Relaxed surfaces of ReSiAl (I4mm)

Miller indices refer to the conventional cell with roughly a = 3.2 Å, c = 8.0 Å. A slab's termination, or an adsorbate's site, needn't be the most stable one. Unless it was free, the lattice is the bulk crystal's, which may come from another functional.

A (110) slab (7 Al, 7 Re and 7 Si atoms), relaxed in r2SCAN:
21
Lattice="4.488 0 0 -2.244 4.0115 0 0 0 27.9839" pbc="T T F"
Al 2.244 1.378 7.207
Si 0 2.774 7.268
Re 0 0.005 7.36
Al 0 1.389 9.503
Si 2.244 2.782 9.486
Re 0 4.001 9.531
Al 2.244 1.402 11.746
Si 0 2.785 11.746
Re 0 0.004 11.756
Re 2.244 0.002 13.992
Al 0 1.4 13.992
Si 2.244 2.788 13.992
Re 0 0.004 16.228
Al 2.244 1.402 16.238
Si 0 2.785 16.238
Al 0 1.389 18.481
Si 2.244 2.782 18.498
Re 0 4.001 18.453
Re 0 0.005 20.624
Si 0 2.774 20.716
Al 2.244 1.378 20.777

A (001) slab (4 Al, 4 Re and 4 Si atoms), relaxed in r2SCAN with the first 4 atoms held:
12
Lattice="3.1735 0 0 0 3.1735 0 0 0 29.1679" pbc="T T F"
Re 0 0 12.489
Al 1.587 1.587 13.885
Si 0 0 15.283
Re 1.587 1.587 16.5
Si 0 0 7.365
Re 1.587 1.587 8.554
Al 0 0 9.899
Si 1.587 1.587 11.256
Al 0 0 17.892
Si 1.587 1.587 19.278
Re 0 0 20.477
Al 1.587 1.587 21.88

A (101) slab (5 Al, 5 Re and 5 Si atoms), relaxed in r2SCAN with the first 5 atoms held:
15
Lattice="3.1735 0 0 -1.5867 4.3139 0 0 0 28.3138" pbc="T T F"
Si 0 0.258 12.201
Al 0 2.688 13.162
Re 1.587 0.806 14.124
Si 1.587 3.405 15.152
Al 0 1.521 16.113
Al 1.587 0.608 7.362
Re 1.587 3.102 8.306
Si 0 1.413 9.2
Al 0 3.863 10.215
Re 1.587 1.978 11.189
Re 0 3.957 17.053
Si 1.587 2.23 18.126
Al 0 0.336 19.037
Re 0 2.794 19.996
Si 1.587 1.085 20.866

A (103) slab (8 Al, 8 Re and 8 Si atoms), relaxed in r2SCAN with the first 12 atoms held:
24
Lattice="3.1735 0 0 -1.5867 6.2251 0 0 0 28.9268" pbc="T T F"
Re 1.587 1.368 11.35
Al 0 3.481 11.395
Si 1.587 5.595 11.442
Al 0 1.054 13.44
Re 0 5.166 13.395
Si 1.587 3.168 13.487
Re 0 2.739 15.44
Si 1.587 0.742 15.532
Al 1.587 4.852 15.485
Re 0 0.313 17.485
Al 1.587 2.426 17.53
Si 0 4.54 17.577
Al 1.587 2.123 7.199
Re 0 0.071 7.415
Si 0 4.345 7.372
Si 0 1.786 9.334
Re 1.587 3.79 9.304
Al 0 5.916 9.385
Al 0 6.215 19.543
Si 0 2.096 19.622
Re 1.587 4.106 19.56
Re 1.587 1.612 21.477
Si 1.587 5.966 21.574
Al 0 3.717 21.719
